Relaxed surfaces of CuNiO2 (I41/amd)

Miller indices refer to the conventional cell with roughly a = 5.7 Å, c = 9.6 Å. A slab's termination, or an adsorbate's site, needn't be the most stable one. Unless it was free, the lattice is the bulk crystal's, which may come from another functional.

A (001) slab (12 Cu, 12 Ni and 24 O atoms), relaxed in r2SCAN+U:
48
Lattice="5.6678 0 0 0 5.6678 0 0 0 26.6729" pbc="T T F"
O 2.834 0.041 7.201
O 2.834 2.793 7.201
Cu 1.431 1.417 7.32
Cu 4.236 1.417 7.32
Ni 1.445 4.251 7.493
Ni 4.223 4.251 7.493
O 0 0.066 7.619
O 0 2.768 7.619
O 1.485 4.251 9.505
O 4.183 4.251 9.505
Ni 0 0.014 9.758
Cu 2.834 0.01 9.753
Ni 0 2.82 9.758
Cu 2.834 2.823 9.753
O 1.499 1.417 10.072
O 4.169 1.417 10.072
O 0 2.918 11.831
O 0 5.584 11.831
Ni 1.417 1.417 12.146
Ni 4.251 1.417 12.146
Cu 1.416 4.251 12.144
Cu 4.251 4.251 12.144
O 2.834 2.921 12.458
O 2.834 5.581 12.458
O 1.33 1.417 14.214
O 4.338 1.417 14.214
Cu 0 -0.001 14.528
Ni 2.834 0 14.526
Cu 0 2.834 14.528
Ni 2.834 2.834 14.526
O 1.333 4.251 14.842
O 4.335 4.251 14.842
O 2.834 0.082 16.601
O 2.834 2.752 16.601
Cu 1.427 1.417 16.919
Cu 4.24 1.417 16.919
Ni 1.43 4.251 16.915
Ni 4.237 4.251 16.915
O 0 0.068 17.168
O 0 2.766 17.168
O 1.483 4.251 19.054
O 4.185 4.251 19.054
Ni 0 0.028 19.18
Ni 0 2.806 19.18
Cu 2.834 0.014 19.354
Cu 2.834 2.82 19.354
O 1.458 1.417 19.474
O 4.21 1.417 19.474
